Relaxed structures: Fm-3m ScSe(100) on F-43m InSb(110)

6 cells of ScSe(100) on 3 of InSb(110), with [011] along [1-1-2]; the film is strained by +3.6% and −2.3% in the plane and +0.0% along its normal. The learned potential PET-MAD placed the film on the substrate, for up to three pairs of terminations. DFT then relaxed up to 6 Å on each side of the interface, with the rest of the substrate held and the rest of the film rigid, and the same atoms of each slab alone.

The interface (30 In, 30 Sb, 30 Sc and 30 Se atoms), relaxed in r2SCAN+rVV10:
120
Lattice="4.6157 6.5275 0 -9.2313 6.5275 0 0 0 48" pbc="T T F"
Sb -4.616 5.098 6.516
Sb 0 5.098 6.516
Sb -4.616 11.625 6.516
In -2.311 3.734 7.333
In 2.305 3.734 7.333
In -2.311 10.262 7.333
In -4.609 6.472 9.017
In 0.006 6.472 9.017
In -4.609 13 9.017
Sb -6.917 8.11 9.111
Sb -2.302 8.11 9.111
Sb 2.314 8.11 9.111
In -2.308 3.264 11.386
In 2.308 3.264 11.386
Sb -4.616 4.896 11.386
Sb 0 4.896 11.386
In -2.308 9.791 11.386
Sb -4.616 11.423 11.386
In 0 0 13.694
Sb -2.308 1.632 13.694
In -4.616 6.527 13.694
In 0 6.527 13.694
Sb -6.924 8.159 13.694
Sb -2.308 8.159 13.694
In -2.308 3.264 16.001
In 2.308 3.264 16.001
Sb -4.616 4.896 16.001
Sb 0 4.896 16.001
In -2.308 9.791 16.001
Sb -4.616 11.423 16.001
In 0 0 18.309
Sb -2.308 1.632 18.309
In -4.616 6.527 18.309
In 0 6.527 18.309
Sb -6.924 8.159 18.309
Sb -2.308 8.159 18.309
In -2.308 3.264 20.617
In 2.308 3.264 20.617
Sb -4.616 4.896 20.617
Sb 0 4.896 20.617
In -2.308 9.791 20.617
Sb -4.616 11.423 20.617
In 0 0 22.925
Sb -2.308 1.632 22.925
In -4.616 6.527 22.925
In 0 6.527 22.925
Sb -6.924 8.159 22.925
Sb -2.308 8.159 22.925
In 2.338 3.405 25.119
Sb -4.66 4.776 25.193
Sb -0.042 4.868 25.162
In -2.292 3.189 25.281
In -2.42 9.747 25.275
Sb -4.581 11.55 25.296
In -4.7 6.95 26.934
Sb -2.185 7.98 27.545
Sb 2.227 8.062 27.534
Sb -6.865 8.575 27.582
In 0.072 6.063 27.708
In -9.105 6.612 27.684
Sc -2.328 1.973 30.347
Sc -3.044 7.495 30.342
Se -2.768 4.684 30.388
Sc -6.219 9.475 30.385
Se -3.54 10.128 30.427
Se 0.32 2.486 30.529
Se 2.628 5.701 30.512
Se -5.771 6.763 30.474
Sc -0.061 5.188 30.564
Sc -8.507 6.266 30.571
Se -0.366 7.938 30.608
Sc -5.463 4.064 30.68
Se -2.345 1.931 33.2
Sc 0.349 2.484 33.229
Sc -2.765 4.647 33.155
Sc 2.641 5.721 33.203
Sc -5.793 6.803 33.196
Se -3.119 7.373 33.175
Se -6.193 9.531 33.192
Sc -3.495 10.104 33.166
Se -5.432 4.105 33.288
Se -0.061 5.196 33.259
Se -8.509 6.285 33.252
Sc -0.431 7.92 33.258
Sc -2.356 1.933 35.959
Se 0.336 2.477 35.959
Sc -5.434 4.109 35.959
Se -2.741 4.653 35.959
Sc -0.049 5.197 35.959
Se 2.644 5.741 35.959
Sc -8.511 6.285 35.959
Se -5.818 6.829 35.959
Sc -3.126 7.373 35.959
Se -0.433 7.917 35.959
Sc -6.203 9.549 35.959
Se -3.51 10.093 35.959
Se -2.363 1.924 38.605
Se -5.44 4.1 38.605
Se -0.055 5.188 38.605
Se -8.517 6.276 38.605
Se -3.132 7.364 38.605
Se -6.209 9.54 38.605
Sc 0.331 2.468 38.741
Sc -2.746 4.644 38.741
Sc 2.639 5.732 38.741
Sc -5.823 6.819 38.741
Sc -0.439 7.907 38.741
Sc -3.516 10.083 38.741
Sc -2.366 1.927 41.169
Sc -5.443 4.103 41.169
Sc -0.058 5.191 41.169
Sc -8.52 6.279 41.169
Sc -3.135 7.367 41.169
Sc -6.212 9.543 41.169
Se 0.327 2.47 41.515
Se -2.75 4.646 41.515
Se 2.635 5.734 41.515
Se -5.827 6.822 41.515
Se -0.442 7.91 41.515
Se -3.519 10.085 41.515

The strained slab of Fm-3m ScSe(100) alone (30 Sc and 30 Se atoms), relaxed in r2SCAN+rVV10:
60
Lattice="4.6157 6.5275 0 -9.2313 6.5275 0 0 0 25.6" pbc="T T F"
Se 0.339 2.486 7.141
Se -2.738 4.662 7.141
Se 2.647 5.75 7.141
Se -5.815 6.838 7.141
Se -0.43 7.925 7.141
Se -3.507 10.101 7.141
Sc -2.354 1.942 7.596
Sc -5.431 4.118 7.596
Sc -0.046 5.206 7.596
Sc -8.508 6.294 7.596
Sc -3.123 7.381 7.596
Sc -6.2 9.558 7.596
Sc 0.341 2.486 9.934
Sc -2.737 4.662 9.934
Sc 2.649 5.75 9.934
Sc -5.814 6.838 9.934
Sc -0.429 7.926 9.934
Sc -3.506 10.102 9.934
Se -2.352 1.942 10.166
Se -5.429 4.118 10.166
Se -0.044 5.206 10.166
Se -8.506 6.294 10.166
Se -3.121 7.382 10.166
Se -6.198 9.558 10.166
Sc -2.349 1.947 12.806
Se 0.343 2.491 12.806
Sc -5.426 4.123 12.806
Se -2.734 4.667 12.806
Sc -0.041 5.211 12.806
Se 2.651 5.755 12.806
Sc -8.503 6.299 12.806
Se -5.811 6.843 12.806
Sc -3.118 7.387 12.806
Se -0.426 7.931 12.806
Sc -6.196 9.562 12.806
Se -3.503 10.106 12.806
Se -2.355 1.938 15.453
Se -5.432 4.114 15.453
Se -0.048 5.202 15.453
Se -8.509 6.29 15.453
Se -3.125 7.378 15.453
Se -6.202 9.553 15.453
Sc 0.338 2.481 15.589
Sc -2.739 4.657 15.589
Sc 2.646 5.745 15.589
Sc -5.816 6.833 15.589
Sc -0.431 7.921 15.589
Sc -3.508 10.097 15.589
Sc -2.358 1.941 18.017
Sc -5.435 4.117 18.017
Sc -0.051 5.205 18.017
Sc -8.512 6.292 18.017
Sc -3.128 7.38 18.017
Sc -6.205 9.556 18.017
Se 0.334 2.484 18.363
Se -2.743 4.659 18.363
Se 2.642 5.747 18.363
Se -5.82 6.835 18.363
Se -0.435 7.923 18.363
Se -3.512 10.099 18.363
